Relaxed structures: Cmcm BaPd(010) on F-43m CdSe(110)

4 cells of BaPd(010) on 3 of CdSe(110), with [100] along [1-10]; the film is strained by −0.6% and −1.7% in the plane and +1.7% along its normal. The learned potential PET-MAD placed the film on the substrate, for up to three pairs of terminations. DFT then relaxed up to 6 Å on each side of the interface, with the rest of the substrate held and the rest of the film rigid, and the same atoms of each slab alone.

The interface (16 Ba, 33 Cd, 16 Pd and 33 Se atoms), relaxed in r2SCAN+rVV10:
98
Lattice="4.3211 0 0 0 18.3327 0 0 0 46.08" pbc="T T F"
Se 2.166 1.693 6.613
Se 2.166 7.804 6.613
Se 2.166 13.915 6.613
Cd 0.005 0.479 7.345
Cd 0.005 6.59 7.345
Cd 0.005 12.701 7.345
Cd 2.165 3.071 8.838
Cd 2.165 9.182 8.838
Cd 2.165 15.293 8.838
Se 0.004 4.598 9.007
Se 0.004 10.708 9.007
Se 0.004 16.819 9.007
Se 2.165 1.574 11.075
Se 2.165 7.685 11.075
Se 2.165 13.796 11.075
Cd 0.005 0.041 11.164
Cd 0.005 6.152 11.164
Cd 0.005 12.263 11.164
Cd 2.161 3.055 13.269
Se 0 4.583 13.269
Cd 2.161 9.166 13.269
Se 0 10.694 13.269
Cd 2.161 15.277 13.269
Se 0 16.805 13.269
Cd 0 0 15.43
Se 2.161 1.528 15.43
Cd 0 6.111 15.43
Se 2.161 7.639 15.43
Cd 0 12.222 15.43
Se 2.161 13.749 15.43
Cd 2.161 3.055 17.59
Se 0 4.583 17.59
Cd 2.161 9.166 17.59
Se 0 10.694 17.59
Cd 2.161 15.277 17.59
Se 0 16.805 17.59
Cd 0 0 19.751
Se 2.161 1.528 19.751
Cd 0 6.111 19.751
Se 2.161 7.639 19.751
Cd 0 12.222 19.751
Se 2.161 13.749 19.751
Cd 2.161 3.055 21.912
Se 0 4.583 21.912
Cd 2.161 9.166 21.912
Se 0 10.694 21.912
Cd 2.161 15.277 21.912
Se 0 16.805 21.912
Cd 4.273 0.303 23.775
Cd 0.018 12.397 23.95
Se 2.175 7.442 24.017
Se 2.114 1.778 24.116
Cd 0.006 5.791 24.22
Se 2.199 13.926 24.232
Cd 2.289 9.19 26.009
Se 0.138 10.682 26.141
Se 0.06 17.591 26.222
Cd 2.257 0.807 26.729
Se 0.042 4.642 26.716
Cd 3.25 15.26 26.712
Cd 0.09 7.265 27.005
Cd 0.57 13.156 27.18
Cd 2.199 3.253 27.997
Se 2.236 7.799 28.735
Se 2.28 12.346 29.146
Se 2.218 16.658 29.12
Ba 0.065 0.711 29.646
Ba 0.082 10.078 29.867
Ba 0.048 5.46 30.04
Ba 0.062 14.594 30.266
Pd 2.213 3.18 30.801
Pd 2.212 7.709 31.317
Pd 2.191 12.268 31.647
Pd 2.238 17.074 31.577
Pd 2.216 1.123 32.675
Pd 2.211 5.331 32.651
Pd 2.21 9.907 32.889
Pd 2.214 14.657 32.979
Ba 0.054 3.127 33.378
Ba 0.05 7.699 33.602
Ba 0.044 12.272 33.731
Ba 0.063 16.976 33.655
Ba 2.213 0.85 36.231
Ba 2.213 5.433 36.231
Ba 2.213 10.016 36.231
Ba 2.213 14.6 36.231
Pd 0.058 3.145 37.073
Pd 0.058 7.729 37.073
Pd 0.058 12.312 37.073
Pd 0.058 16.895 37.073
Pd 0.051 0.856 38.618
Pd 0.051 5.439 38.618
Pd 0.051 10.022 38.618
Pd 0.051 14.605 38.618
Ba 2.216 3.146 39.591
Ba 2.216 7.729 39.591
Ba 2.216 12.312 39.591
Ba 2.216 16.895 39.591

The strained slab of Cmcm BaPd(010) alone (16 Ba and 16 Pd atoms), relaxed in r2SCAN+rVV10:
32
Lattice="4.3211 0 0 0 18.3327 0 0 0 22.4" pbc="T T F"
Ba 0.05 0.857 6.536
Ba 0.05 5.442 6.533
Ba 0.05 10.024 6.533
Ba 0.05 14.605 6.535
Pd 2.207 3.155 7.514
Pd 2.205 7.734 7.505
Pd 2.206 12.318 7.508
Pd 2.205 16.898 7.516
Pd 2.211 0.86 9.058
Pd 2.209 5.447 9.063
Pd 2.209 10.026 9.055
Pd 2.21 14.605 9.065
Ba 0.05 3.151 9.89
Ba 0.048 7.734 9.893
Ba 0.049 12.313 9.894
Ba 0.049 16.901 9.893
Ba 2.209 0.855 12.507
Ba 2.209 5.438 12.507
Ba 2.209 10.021 12.507
Ba 2.209 14.604 12.507
Pd 0.054 3.15 13.348
Pd 0.054 7.733 13.348
Pd 0.054 12.316 13.348
Pd 0.054 16.899 13.348
Pd 0.047 0.86 14.893
Pd 0.047 5.443 14.893
Pd 0.047 10.027 14.893
Pd 0.047 14.61 14.893
Ba 2.211 3.15 15.867
Ba 2.211 7.733 15.867
Ba 2.211 12.316 15.867
Ba 2.211 16.9 15.867
